Relaxed point defects in NaHf2Au3O6 (C2/m)

Each is one defect in a periodic cell, named by the atoms that it adds and removes. Nearby atoms may have rearranged, and its site needn't be the most stable one. Unless it was free, the lattice is the bulk crystal's, which may come from another functional.

Hf in place of one O atom (Au15Hf11Na5O29, charge +6), loosely relaxed in r2SCAN:
60
Lattice="7.6379 0 -6.1939 0 9.9069 0 6.6864 4.9534 6.1753" pbc="T T T"
Hf 7.529 6.558 -6.044
O 6.513 1.816 -5.156
O 6.584 8.162 -5.108
O 6.982 4.855 -5.039
Au 6.779 2.025 -3.189
Au 9.607 2.794 -3.132
Au 9.503 6.915 -3.056
Au 6.681 8.011 -3.117
Au 6.743 4.978 -3.049
Au 10.699 10.134 -2.84
Na 5.64 10.038 -1.497
O 6.913 2.093 -1.192
O 9.723 2.979 -1.133
O 6.741 8.036 -1.088
O 3.882 3.403 -1.037
O 12.02 4.931 -1.039
O 6.473 4.994 -1.037
O 3.918 6.621 -1.005
O 9.634 6.83 -1.048
O 12.468 7.954 -1.042
O 3.114 9.836 -1.004
O 9.255 9.907 -0.946
O 12.447 11.635 -0.794
Hf 2.847 1.847 -0.406
Hf 2.772 8.006 -0.258
Na 8.604 4.923 -0.141
Hf 8.562 8.246 -0.079
Hf 8.579 11.56 -0.06
Hf 5.755 3.37 -0.047
Hf 5.77 6.578 -0.005
Hf 14.255 8.206 -0.013
Hf 11.354 6.549 0.128
Hf 11.431 13.176 0.113
Na 11.384 9.884 0.291
Na 2.811 4.929 0.478
O 4.793 11.357 0.452
O 4.651 8.285 1.045
O 1.82 2.787 1.055
O 10.586 4.918 1.121
O 5.075 4.979 1.142
O 7.463 6.862 1.056
O 1.782 6.972 1.127
O 10.26 8.02 1.117
O 7.477 9.928 1.096
O 10.229 11.822 1.145
O 7.402 12.915 1.093
Hf 5.53 10.035 1.663
Au 7.537 6.799 3.049
Au 10 4.882 3.071
Au 10.432 8.212 3.11
Au 10.404 11.672 3.138
Au 7.472 12.931 3.083
Au 4.757 5.066 3.158
Au 4.619 7.926 3.171
Au 7.766 9.901 3.246
Au 4.763 12.274 3.206
O 7.645 6.797 5.056
O 7.622 12.88 5.096
O 7.46 9.879 5.249
Na 6.568 4.933 5.974

Hf in place of one O atom (Au15Hf11Na5O29, charge -2), loosely relaxed in r2SCAN:
60
Lattice="7.6379 0 -6.1939 0 9.9069 0 6.6864 4.9534 6.1753" pbc="T T T"
Hf 7.61 3.376 -5.977
Hf 7.58 6.589 -5.897
O 6.622 1.744 -5.021
O 6.626 8.262 -5.01
O 6.906 4.956 -4.819
Au 9.28 9.743 -4.467
Au 9.72 6.967 -3.101
Au 6.835 1.846 -3.026
Au 3.844 3.291 -3.023
Au 3.865 6.617 -2.993
Au 6.794 8.116 -3.023
Au 10.313 11.62 -2.862
Au 6.591 4.97 -2.82
O 2.946 9.951 -1.198
O 9.767 6.934 -1.057
O 6.856 1.998 -1.001
O 3.978 3.377 -1
O 12.04 4.983 -1.022
O 3.972 6.561 -0.96
O 6.845 7.953 -1.006
Na 5.664 9.943 -1.05
O 9.251 9.915 -1.028
O 9.715 3.077 -0.949
O 6.357 4.973 -0.807
O 12.523 8.104 -0.782
O 12.554 11.758 -0.709
Hf 2.728 1.929 -0.377
Hf 2.754 8.104 -0.393
Na 11.408 9.927 -0.263
Na 8.616 4.984 -0.25
Hf 8.608 8.373 0.042
Hf 8.638 11.511 0.036
Hf 11.47 6.67 0.113
Hf 11.408 13.193 0.097
Na 2.826 4.967 0.182
Hf 5.758 3.268 0.264
Hf 5.703 6.71 0.273
O 4.617 8.551 0.435
O 4.603 11.34 0.465
O 1.849 3.092 0.927
O 7.625 6.741 1.026
O 1.921 6.843 1.048
O 7.652 3.199 1.063
O 10.721 4.983 1.111
O 10.364 8.074 1.149
O 7.955 9.922 1.14
O 4.949 4.959 1.182
O 10.397 11.727 1.177
Hf 4.293 9.978 1.84
Au 10.182 4.968 3.032
Au 7.702 6.798 3.042
Au 5.052 7.605 3.08
Au 6.555 9.926 3.133
Au 5.233 12.294 3.11
Au 7.807 13.003 3.092
Au 4.589 4.975 3.158
O 7.529 6.902 5.055
O 7.56 12.891 5.116
O 7.333 9.966 5.389
Na 6.572 4.954 5.713

Hf in place of one O atom (Au15Hf11Na5O29, charge -4), loosely relaxed in r2SCAN:
60
Lattice="7.6379 0 -6.1939 0 9.9069 0 6.6864 4.9534 6.1753" pbc="T T T"
Hf 7.708 3.296 -6.006
O 6.687 1.714 -5.126
O 6.932 4.982 -5.103
O 6.697 8.125 -5.007
Au 6.871 1.522 -3.149
Au 9.037 3.637 -3.118
Au 6.7 5.091 -3.104
Au 9.581 6.55 -3.097
Au 3.917 9.833 -3.103
Au 10.048 11.073 -3.114
Au 3.888 6.673 -3.029
Au 6.776 8.129 -2.988
Au 4.034 2.982 -2.773
O 6.923 11.417 -1.157
O 6.623 5.098 -1.095
O 9.654 6.7 -1.054
O 3.8 9.677 -1.142
O 3.97 6.815 -1.043
O 6.809 7.972 -0.968
O 9.277 9.885 -0.964
Na 2.838 4.95 -0.881
O 12.145 4.903 -0.903
O 9.698 3.12 -0.761
O 12.678 8.086 -0.843
O 12.475 11.773 -0.779
Hf 2.793 1.471 -0.648
Hf 5.94 3.24 -0.616
Hf 11.524 6.632 -0.059
Hf 8.669 8.245 -0.013
Na 11.479 9.879 -0.025
Na 8.632 4.932 0.139
Hf 2.866 8.239 0.107
Na 5.764 9.896 0.096
Hf 8.662 11.521 0.083
Hf 11.476 13.231 0.124
Hf 5.666 6.559 0.184
O 4.539 2.046 0.367
O 2.256 3.209 0.402
O 4.702 4.606 0.428
O 2.095 10.032 0.625
O 7.378 3.075 0.728
O 4.738 8.124 0.897
O 10.406 7.995 1.007
O 10.743 5.046 1.124
O 1.815 6.707 1.061
O 7.564 6.735 1.05
O 7.9 9.827 1.155
O 10.423 11.616 1.171
Hf 3.803 3.371 1.742
Au 4.801 5.928 2.971
Au 5.114 11.033 2.991
Au 7.57 6.672 3.054
Au 3.778 8.677 3.143
Au 7.558 9.809 3.125
Au 6.163 3.536 3.152
O 7.525 6.753 5.055
O 7.28 9.877 5.128
O 7.824 12.917 5.126
Hf 6.68 11.618 6.131
Na 6.66 14.8 6.087

Hf in place of one O atom (Au15Hf11Na5O29, charge +3, atomic moments summing to 0.7 μB), loosely relaxed in r2SCAN:
60
Lattice="7.6379 0 -6.1939 0 9.9069 0 6.6864 4.9534 6.1753" pbc="T T T"
Hf 7.594 6.611 -6.097
O 6.617 1.741 -5.208
O 6.987 4.924 -5.066
O 6.625 8.174 -5.12
Au 9.646 9.973 -4.144
Au 6.845 1.834 -3.22
Au 9.455 3.258 -3.062
Au 6.795 4.937 -3.063
Au 9.606 6.786 -3.06
Au 6.82 8.037 -3.135
Au 3.764 3.16 -3.008
Au 3.752 6.73 -3.005
Au 11.483 8.976 -2.545
Na 5.652 9.918 -1.363
O 6.949 1.963 -1.208
O 12.045 4.908 -1.084
O 6.523 4.954 -1.057
O 6.895 7.916 -1.117
O 3.168 9.907 -1.058
O 9.655 3.113 -1.025
O 3.878 3.235 -0.958
O 3.902 6.663 -0.966
O 9.672 6.805 -1.035
O 12.492 8.044 -0.97
O 12.506 11.73 -0.852
O 9.323 9.88 -0.815
Hf 2.846 1.757 -0.051
Hf 5.797 3.298 -0.107
Hf 2.833 8.139 -0.109
Hf 5.778 6.557 -0.01
Hf 8.616 8.223 -0.002
Hf 14.285 8.257 -0.014
Hf 8.622 11.555 -0.035
Na 8.605 4.936 0.072
Hf 11.452 6.556 0.052
Hf 11.458 13.203 0.097
Na 2.862 4.954 0.256
Na 11.423 9.905 0.435
O 4.923 11.325 0.564
O 4.829 8.336 0.77
O 1.777 3.108 1.093
O 5.105 4.89 1.074
O 10.7 4.951 1.128
O 7.449 6.836 1.114
O 1.832 6.851 1.115
O 10.333 7.952 1.148
O 7.515 9.878 1.119
O 7.416 12.895 1.085
O 10.299 11.822 1.154
Hf 5.536 9.884 1.714
Au 4.737 4.807 3.089
Au 10.131 4.942 3.073
Au 7.594 6.774 3.115
Au 7.523 12.969 3.099
Au 7.801 9.899 3.225
Au 4.052 11.624 3.284
O 7.77 6.851 5.128
O 7.725 12.928 5.121
O 7.457 9.924 5.207
Na 6.62 4.941 5.818

Hf in place of one O atom (Au15Hf11Na5O29, charge +1, atomic moments summing to 0.7 μB), loosely relaxed in r2SCAN:
60
Lattice="7.6379 0 -6.1939 0 9.9069 0 6.6864 4.9534 6.1753" pbc="T T T"
Hf 7.565 3.282 -6.076
O 6.617 1.694 -5.078
O 6.618 8.186 -5.148
O 6.922 4.938 -5.025
Au 6.832 7.989 -3.18
Au 6.809 1.918 -3.096
Au 9.578 3.025 -3.063
Au 6.675 4.907 -3.021
Au 3.724 6.693 -2.983
Au 9.515 6.712 -2.992
Au 3.743 3.229 -2.918
Na 5.656 9.854 -1.475
O 6.999 7.861 -1.189
O 6.955 2.088 -1.106
O 2.914 9.854 -1.071
O 9.7 3.062 -1.03
O 6.424 4.862 -1.007
O 12.055 4.982 -1.009
O 3.851 3.344 -0.867
O 3.783 6.599 -0.929
O 9.674 6.788 -0.943
O 12.458 11.71 -0.88
O 12.459 8.035 -0.804
O 9.251 9.882 -0.839
Hf 2.833 1.757 -0.139
Hf 5.743 6.573 -0.144
Na 8.575 4.923 -0.021
Hf 2.818 8.127 0.009
Hf 8.602 8.233 0.04
Hf 14.222 11.533 0.038
Hf 8.616 11.569 -0.017
Na 11.396 9.897 0.06
Hf 11.459 13.182 0.07
Hf 5.724 3.275 0.177
Hf 11.431 6.568 0.201
O 4.907 11.193 0.173
Na 2.813 4.95 0.38
O 4.893 8.444 0.401
O 1.762 3.018 1.102
O 5.094 5.087 1.136
O 7.361 6.886 1.093
O 7.483 9.916 1.136
O 7.53 12.989 1.119
O 10.662 4.903 1.171
O 1.73 6.826 1.167
O 10.298 7.999 1.229
O 10.331 11.796 1.165
Hf 5.455 9.952 1.584
Au 2.558 10.031 2.173
Au 4.747 12.247 2.873
Au 10.02 4.91 3.093
Au 7.47 6.827 3.107
Au 4.751 5.146 3.158
Au 7.703 9.891 3.247
Au 7.577 12.985 3.151
Au 4.274 8.18 3.273
O 7.683 6.884 5.126
O 7.412 9.873 5.247
O 7.717 12.898 5.181
Na 6.649 4.945 5.941

Hf in place of one O atom (Au15Hf11Na5O29, charge +5, atomic moments summing to 0.9 μB), loosely relaxed in r2SCAN:
60
Lattice="7.6379 0 -6.1939 0 9.9069 0 6.6864 4.9534 6.1753" pbc="T T T"
Hf 7.51 6.568 -6.033
O 6.531 1.794 -5.152
O 6.609 8.204 -5.103
O 6.967 4.86 -5.029
Au 6.787 2.013 -3.185
Au 9.626 2.869 -3.118
Au 6.708 8.028 -3.115
Au 6.713 4.968 -3.039
Au 9.507 6.899 -3.047
Au 10.722 10.182 -2.92
Na 5.636 10.038 -1.523
O 6.919 2.104 -1.186
O 9.718 3.028 -1.096
O 6.749 8.03 -1.085
O 3.879 3.406 -1.013
O 12.01 4.935 -1.031
O 6.459 4.969 -1.024
O 3.91 6.601 -1.006
O 9.636 6.837 -1.037
O 12.472 7.963 -1.017
O 3.059 9.828 -0.997
O 9.255 9.91 -0.955
O 12.432 11.648 -0.753
Hf 2.841 1.85 -0.383
Hf 2.771 7.993 -0.253
Na 8.606 4.929 -0.139
Hf 8.564 8.259 -0.069
Hf 8.593 11.573 -0.076
Hf 5.755 3.346 -0.007
Hf 5.768 6.567 -0.011
Hf 14.254 8.214 -0.001
Hf 11.365 6.558 0.139
Hf 11.434 13.18 0.13
Na 11.383 9.88 0.254
O 4.817 11.299 0.359
Na 2.805 4.927 0.468
O 1.821 2.832 1.045
O 4.644 8.259 1.006
O 10.594 4.932 1.144
O 5.069 4.981 1.148
O 7.461 6.857 1.052
O 1.785 6.957 1.136
O 10.263 8.029 1.127
O 7.482 9.927 1.103
O 10.237 11.807 1.147
O 7.435 12.934 1.092
Hf 5.506 10.006 1.625
Au 7.535 6.791 3.047
Au 9.983 4.885 3.084
Au 10.428 8.223 3.128
Au 10.41 11.645 3.138
Au 7.499 12.946 3.089
Au 4.736 5.034 3.161
Au 4.599 7.885 3.171
Au 7.734 9.899 3.245
Au 4.825 12.218 3.154
O 7.646 6.811 5.056
O 7.615 12.871 5.106
O 7.44 9.891 5.252
Na 6.571 4.936 5.928

Hf in place of one O atom (Au15Hf11Na5O29, charge -1, atomic moments summing to 0.8 μB), loosely relaxed in r2SCAN:
60
Lattice="7.6379 0 -6.1939 0 9.9069 0 6.6864 4.9534 6.1753" pbc="T T T"
Hf 7.606 3.374 -5.984
Hf 7.57 6.583 -5.918
O 6.629 1.734 -5.032
O 6.64 8.267 -5.022
O 6.904 4.958 -4.83
Au 9.275 9.702 -4.365
Au 9.722 6.953 -3.098
Au 6.832 1.853 -3.042
Au 3.837 3.293 -3.034
Au 3.843 6.632 -2.989
Au 6.794 8.117 -3.034
Au 10.32 11.72 -2.924
Au 6.586 4.977 -2.834
O 2.941 9.94 -1.172
O 9.77 6.929 -1.064
O 9.28 9.931 -1.056
O 6.857 2.02 -1.023
O 9.736 3.061 -0.977
O 3.973 3.377 -1.01
O 12.035 4.978 -1.016
O 3.971 6.57 -0.962
O 6.833 7.95 -1.016
Na 5.67 9.944 -1.046
O 6.356 4.98 -0.818
O 12.516 8.11 -0.774
O 12.531 11.743 -0.7
Hf 2.734 1.933 -0.378
Hf 2.763 8.083 -0.375
Na 8.623 4.982 -0.266
Na 11.405 9.921 -0.154
Hf 8.608 8.376 0.004
Hf 8.635 11.517 0.009
Hf 11.466 6.669 0.119
Hf 11.41 13.197 0.116
Hf 5.757 3.281 0.235
Na 2.823 4.966 0.193
Hf 5.72 6.699 0.275
O 4.609 8.547 0.471
O 4.611 11.34 0.475
O 1.849 3.071 0.943
O 7.633 6.751 1.017
O 7.635 3.19 1.066
O 10.708 4.985 1.128
O 1.91 6.854 1.051
O 10.349 8.079 1.14
O 7.924 9.927 1.093
O 4.952 4.957 1.188
O 10.367 11.748 1.188
Hf 4.318 9.981 1.85
Au 7.71 6.813 3.033
Au 10.168 4.98 3.052
Au 5.049 7.581 3.099
Au 6.596 9.846 3.111
Au 5.262 12.261 3.14
Au 7.796 13.017 3.084
Au 4.585 4.954 3.164
O 7.543 6.913 5.047
O 7.567 12.905 5.111
O 7.343 9.964 5.377
Na 6.577 4.967 5.734

Hf in place of one O atom (Au15Hf11Na5O29, charge -3, atomic moments summing to 0.8 μB), loosely relaxed in r2SCAN:
60
Lattice="7.6379 0 -6.1939 0 9.9069 0 6.6864 4.9534 6.1753" pbc="T T T"
Hf 7.707 3.295 -6.028
O 6.686 1.73 -5.123
O 6.925 4.974 -5.112
O 6.687 8.124 -5.008
Au 6.86 1.521 -3.144
Au 9.024 3.597 -3.118
Au 6.709 5.076 -3.111
Au 9.608 6.588 -3.097
Au 3.905 6.679 -3.054
Au 3.927 9.831 -3.089
Au 10.082 11.062 -3.099
Au 6.768 8.126 -2.99
Au 4.036 2.969 -2.765
O 6.913 11.412 -1.15
O 6.629 5.078 -1.101
O 9.671 6.722 -1.07
O 3.985 6.831 -1.068
O 3.83 9.677 -1.124
O 6.787 7.974 -0.967
O 9.269 9.887 -0.979
O 12.125 4.919 -0.909
Na 2.838 4.959 -0.908
O 12.666 8.065 -0.873
O 9.682 3.124 -0.762
O 12.495 11.799 -0.812
Hf 2.8 1.465 -0.643
Hf 5.938 3.228 -0.603
Na 11.482 9.884 -0.051
Hf 11.516 6.631 -0.02
Hf 8.662 8.25 -0.022
Hf 5.667 6.548 0.146
Hf 2.851 8.234 0.063
Na 5.749 9.874 0.146
Hf 8.658 11.517 0.084
Hf 11.467 13.233 0.112
Na 8.629 4.93 0.153
O 4.532 2.048 0.393
O 2.253 3.215 0.39
O 4.693 4.62 0.436
O 2.1 10.021 0.629
O 7.362 3.055 0.758
O 7.543 6.741 1.047
O 10.385 7.998 1.016
O 4.689 8.052 0.969
O 10.738 5.034 1.135
O 1.827 6.719 1.075
O 10.436 11.606 1.148
O 7.895 9.825 1.153
Hf 3.775 3.378 1.734
Au 4.775 5.887 3.004
Au 7.55 6.681 3.045
Au 5.141 11.091 3.016
Au 6.239 3.634 3.129
Au 7.547 9.809 3.117
Au 3.893 8.693 3.159
O 7.531 6.747 5.044
O 7.269 9.883 5.116
O 7.82 12.892 5.113
Na 6.655 14.804 6.094
Hf 6.674 11.615 6.156

Hf in place of one Na atom (Au15Hf11Na4O30, charge +3), loosely relaxed in r2SCAN:
60
Lattice="7.6379 0 -6.1939 0 9.9069 0 6.6864 4.9534 6.1753" pbc="T T T"
Hf 7.638 3.353 -6.169
Hf 7.641 9.909 -6.184
O 6.706 1.618 -5.199
O 6.714 8.285 -5.203
O 6.932 4.974 -5.135
Au 9.552 6.754 -3.152
Au 6.726 1.713 -3.11
Au 9.552 3.159 -3.139
Au 6.661 4.966 -3.097
Au 3.826 6.755 -3.095
Au 6.723 8.2 -3.111
Au 9.433 9.906 -3.132
O 3.93 3.096 -1.064
O 9.705 3.119 -1.09
O 6.4 4.956 -1.075
O 3.921 6.813 -1.054
O 9.685 6.787 -1.1
O 6.812 8.034 -1.073
O 9.292 9.905 -1.093
O 6.802 11.782 -1.073
O 12.456 4.953 -0.995
O 12.559 8.041 -1.015
O 3.552 9.906 -1.042
O 12.538 11.78 -1.022
Hf 2.935 1.684 -0.023
Hf 5.745 3.312 0.009
Na 2.895 4.954 0.03
Na 8.576 4.954 -0.023
Hf 5.745 6.6 0
Hf 11.39 6.635 -0.038
Hf 2.941 8.23 0
Hf 8.585 8.264 -0.018
Na 5.755 9.91 -0.007
Na 11.437 9.91 -0.038
Hf 8.587 11.554 -0.038
Hf 11.397 13.178 0.007
O 1.789 3.083 0.998
O 7.528 3.082 1.047
O 10.779 4.963 1.014
O 1.769 6.829 0.986
O 10.411 8.043 1.03
O 1.882 9.909 0.975
O 7.929 9.912 1.049
O 10.398 11.766 1.042
O 5.04 4.957 1.072
O 7.52 6.829 1.054
O 4.641 8.078 1.072
O 4.629 11.746 1.066
Au 4.9 4.955 3.112
Au 10.506 4.96 3.073
Au 7.606 6.663 3.093
Au 4.775 8.113 3.122
Au 10.5 8.11 3.071
Au 7.668 9.902 3.07
Au 4.778 11.705 3.115
Au 7.6 13.154 3.086
O 7.406 9.891 5.108
O 7.613 6.574 5.185
O 7.62 13.253 5.176
Hf 6.692 11.511 6.135

Hf in place of one Au atom (Au14Hf11Na5O30, charge +3), loosely relaxed in r2SCAN:
60
Lattice="7.6379 0 -6.1939 0 9.9069 0 6.6864 4.9534 6.1753" pbc="T T T"
Na 7.629 9.908 -6.104
O 6.525 1.954 -5.127
O 6.524 7.952 -5.127
O 7.029 4.953 -4.928
Au 6.663 2.036 -3.121
Au 9.541 3.193 -3.105
Au 9.553 6.709 -3.101
Au 6.655 7.863 -3.121
Au 3.926 9.902 -3.073
Au 9.561 9.907 -3.096
Hf 7.415 4.949 -3.021
O 6.5 4.953 -1.267
O 6.816 1.929 -1.121
O 3.922 3.096 -1.084
O 9.625 3.153 -1.081
O 12.17 4.952 -1.11
O 3.919 6.813 -1.084
O 9.626 6.754 -1.077
O 6.824 7.974 -1.124
O 12.509 8.081 -1.084
O 3.576 9.906 -1.068
O 9.253 9.907 -1.086
O 12.506 11.734 -1.086
Na 2.856 4.955 -0.067
Hf 11.452 6.599 -0.053
Na 11.413 9.907 -0.052
Hf 11.449 13.213 -0.053
Hf 2.866 1.641 -0.021
Hf 5.699 3.289 -0.024
Hf 5.697 6.617 -0.029
Hf 2.865 8.266 -0.013
Hf 8.57 8.262 0.01
Na 5.717 9.904 -0.018
Hf 8.566 11.555 0.004
Na 8.627 4.953 0.54
O 5.064 4.954 0.992
O 4.646 8.03 1.036
O 10.349 8.014 1.014
O 7.841 9.907 1.034
O 4.644 11.78 1.033
O 10.342 11.802 1.014
O 1.775 3.104 1.067
O 7.455 3.059 1.063
O 10.88 4.953 1.086
O 1.773 6.802 1.069
O 7.452 6.851 1.061
O 2.193 9.909 1.08
Au 4.82 4.953 3.05
Au 7.595 6.768 3.096
Au 4.735 8.106 3.073
Au 10.462 8.098 3.055
Au 7.58 9.905 3.068
Au 4.741 11.702 3.069
Au 10.461 11.715 3.056
Au 7.584 13.048 3.099
O 7.736 6.783 5.139
O 7.341 9.908 5.115
O 7.738 13.031 5.143
Hf 6.687 8.23 6.095
Hf 6.683 11.583 6.093

Hf in place of one Au atom (Au14Hf11Na5O30, charge +2, atomic moments summing to 0.8 μB), loosely relaxed in r2SCAN:
60
Lattice="7.6379 0 -6.1939 0 9.9069 0 6.6864 4.9534 6.1753" pbc="T T T"
Na 7.625 9.904 -6.096
O 6.542 1.937 -5.142
O 6.548 7.983 -5.147
O 6.988 4.953 -5.002
Au 6.669 2.013 -3.117
Au 9.469 3.288 -3.106
Au 9.511 6.673 -3.104
Au 6.654 7.905 -3.119
Au 3.907 9.9 -3.073
Au 9.559 9.915 -3.099
Hf 7.24 5.013 -3.048
O 6.475 4.951 -1.212
O 6.808 1.898 -1.095
O 3.938 3.093 -1.079
O 12.165 4.952 -1.103
O 3.924 6.803 -1.068
O 9.637 6.773 -1.065
O 6.81 8.007 -1.093
O 12.51 8.075 -1.086
O 3.574 9.901 -1.065
O 9.275 9.908 -1.084
O 12.503 11.726 -1.086
O 9.648 3.135 -1.041
Na 2.857 4.952 -0.058
Hf 2.864 1.644 -0.015
Hf 5.71 3.285 -0.009
Hf 5.704 6.615 -0.015
Hf 11.456 6.598 -0.045
Hf 2.864 8.262 -0.009
Hf 8.579 8.262 -0.007
Na 5.725 9.905 -0.013
Na 11.435 9.901 -0.021
Hf 8.587 11.56 -0.013
Hf 11.451 13.204 -0.041
Na 8.633 4.952 0.494
O 1.788 3.11 1.014
O 5.057 4.951 1.014
O 1.768 6.8 1.047
O 4.648 8.037 1.038
O 10.361 8.023 1.025
O 7.867 9.907 1.034
O 4.648 11.77 1.035
O 10.368 11.771 1.033
O 7.476 3.065 1.061
O 10.867 4.952 1.083
O 7.471 6.841 1.057
O 2.187 9.907 1.074
Au 4.794 4.949 3.06
Au 7.609 6.747 3.088
Au 4.727 8.111 3.075
Au 10.488 8.115 3.061
Au 7.604 9.901 3.059
Au 4.736 11.689 3.072
Au 10.499 11.68 3.068
Au 7.598 13.052 3.093
O 7.735 6.76 5.125
O 7.354 9.906 5.096
O 7.745 13.032 5.131
Hf 6.696 8.228 6.09
Hf 6.681 11.578 6.084

Au in place of one O atom (Au16Hf10Na5O29, charge +1), loosely relaxed in r2SCAN:
60
Lattice="7.6379 0 -6.1939 0 9.9069 0 6.6864 4.9534 6.1753" pbc="T T T"
O 6.563 1.884 -5.095
O 6.876 4.968 -5.12
O 6.564 8.101 -5.124
Au 6.75 1.953 -3.075
Au 9.548 3.174 -3.099
Au 6.633 4.983 -3.087
Au 3.831 6.783 -3.094
Au 9.537 6.789 -3.063
Au 6.748 8.083 -3.116
Au 9.435 9.904 -3.083
Au 3.853 3.08 -2.919
Na 5.667 9.997 -1.187
O 9.679 3.114 -1.077
O 12.125 5.034 -1.061
O 6.869 8.082 -1.074
O 3.35 9.909 -1.103
O 9.252 9.933 -1.054
O 12.528 11.834 -1.078
O 6.836 2.014 -1.03
O 6.405 4.978 -1.033
O 3.911 6.859 -1.049
O 9.69 6.902 -1.014
O 12.497 8.044 -1.023
O 4.037 2.937 -0.816
Na 8.62 5.006 -0.111
Na 14.264 4.965 -0.062
Hf 5.737 6.688 -0.073
Na 11.434 9.942 -0.076
Na 2.852 4.961 0.045
Hf 2.773 8.238 0.03
Hf 14.281 8.296 -0.001
Hf 8.618 11.595 0.018
Hf 14.238 11.573 -0.043
Hf 11.477 13.212 -0.049
Hf 2.739 1.606 0.075
Hf 5.802 3.409 0.133
Hf 11.424 6.629 0.109
Hf 8.605 8.307 0.097
O 10.699 4.954 1.047
O 10.408 11.795 1.043
O 1.744 3.123 1.064
O 7.616 3.203 1.065
O 5.037 5.118 1.091
O 1.736 6.807 1.084
O 7.478 6.857 1.067
O 4.628 8.057 1.076
O 1.999 9.872 1.079
O 8.005 9.97 1.131
O 10.371 8.068 1.183
Au 5.019 10.28 1.591
Au 4.775 12.493 2.657
Au 10.259 4.949 3.029
Au 4.745 5.189 3.116
Au 7.633 6.773 3.101
Au 7.693 9.938 3.134
Au 7.66 13.098 3.098
Au 4.721 8.026 3.15
O 7.37 9.911 5.137
O 7.726 12.988 5.126
O 7.741 6.811 5.153

Au in place of one O atom (Au16Hf10Na5O29, charge +3), loosely relaxed in r2SCAN:
60
Lattice="7.6379 0 -6.1939 0 9.9069 0 6.6864 4.9534 6.1753" pbc="T T T"
O 6.987 4.965 -5.155
O 6.5 1.972 -5.118
O 6.534 7.959 -5.14
Au 9.599 7.045 -3.151
Au 6.524 2.021 -3.091
Au 9.566 2.863 -3.142
Au 6.705 4.962 -3.141
Au 6.597 7.916 -3.117
Au 8.255 9.967 -3.086
O 12.628 7.956 -1.159
O 12.598 11.833 -1.153
O 9.716 3.016 -1.122
O 3.989 3.329 -1.098
O 6.49 4.94 -1.117
O 12.152 4.946 -1.072
O 3.991 6.592 -1.108
O 9.722 6.916 -1.127
O 6.832 8.02 -1.089
O 6.794 11.794 -1.067
O 9.359 9.91 -0.988
O 3.486 9.904 -0.917
Hf 2.971 1.864 -0.29
Hf 2.985 8.041 -0.259
Na 8.668 4.956 -0.181
Na 11.491 9.909 -0.088
Hf 5.838 3.347 0.032
Hf 5.856 6.556 -0.013
Hf 11.448 6.608 -0.024
Hf 8.629 8.302 0.015
Hf 8.621 11.523 -0.012
Hf 11.447 13.206 -0.001
Na 5.718 9.909 0.072
Na 2.907 4.951 0.384
O 1.817 2.932 1.025
O 7.6 3.144 1.037
O 7.601 6.757 1.024
O 1.823 6.949 1.02
O 4.673 7.951 0.961
O 10.409 8.06 1.038
O 10.396 11.757 1.034
O 4.632 11.853 0.971
O 5.141 4.962 1.117
O 10.758 4.956 1.068
O 7.841 9.913 1.079
Au 3.188 9.84 2.728
Au 4.95 7.883 2.997
Au 10.53 11.598 3.04
Au 4.874 11.888 3.005
Au 4.856 4.943 3.125
Au 10.4 4.951 3.122
Au 7.707 6.698 3.056
Au 10.513 8.22 3.05
Au 7.677 9.905 3.109
Au 7.689 13.127 3.065
O 7.764 6.764 5.097
O 7.477 9.901 5.144
O 7.78 13.058 5.103
Na 6.64 4.948 6.076
Hf 6.701 8.251 6.149
Hf 6.704 11.562 6.113

Au in place of one O atom (Au16Hf10Na5O29, charge -1), loosely relaxed in r2SCAN:
60
Lattice="7.6379 0 -6.1939 0 9.9069 0 6.6864 4.9534 6.1753" pbc="T T T"
O 6.842 4.969 -5.253
O 6.531 1.877 -5.124
O 6.615 8.12 -5.135
Au 6.638 4.995 -3.227
Au 9.528 9.936 -3.208
Au 3.858 0.031 -3.062
Au 6.608 1.76 -3.082
Au 9.429 3.119 -3.119
Au 9.476 6.798 -3.113
Au 6.687 8.257 -3.115
O 6.448 5.025 -1.194
O 9.282 9.947 -1.183
O 3.942 3.112 -1.054
O 9.657 3.154 -1.097
O 12.124 4.945 -1.106
O 3.884 6.81 -1.137
O 9.645 6.803 -1.072
O 12.504 7.919 -1.095
O 6.785 8.233 -1.07
O 3.631 9.948 -1.031
O 6.704 11.712 -1.021
O 12.486 11.837 -0.969
Hf 5.72 6.7 -0.183
Na 11.428 9.934 -0.164
Hf 2.753 1.683 -0.14
Hf 5.759 3.426 -0.115
Hf 2.82 8.261 -0.055
Hf 8.617 8.315 -0.06
Hf 8.582 11.583 -0.096
Na 8.603 5 0.018
Na 14.285 4.976 -0.013
Hf 11.434 6.583 0.014
Hf 11.473 13.204 -0.002
Na 2.879 4.939 0.412
Na 5.743 9.925 0.352
O 7.534 3.161 0.948
O 7.502 6.886 0.947
O 5.199 5.101 1.009
O 1.718 6.899 1.048
O 4.577 7.956 0.961
O 10.404 8.102 0.989
O 2.105 9.928 0.955
O 10.344 11.773 0.986
O 1.586 2.975 1.052
O 10.742 4.963 1.084
O 8.087 9.95 1.055
Au 4.391 12.225 1.94
Au 7.618 6.781 2.975
Au 4.659 7.852 3.031
Au 10.486 11.696 3.012
Au 7.591 13.077 2.996
Au 4.864 4.978 3.057
Au 10.529 8.157 3.055
Au 8.102 9.87 3.183
Au 5.459 10.377 3.284
O 7.686 6.813 5.018
O 7.74 13.023 5.036
O 7.661 9.892 5.267
Hf 6.644 11.574 6.049
Hf 6.624 8.292 6.09
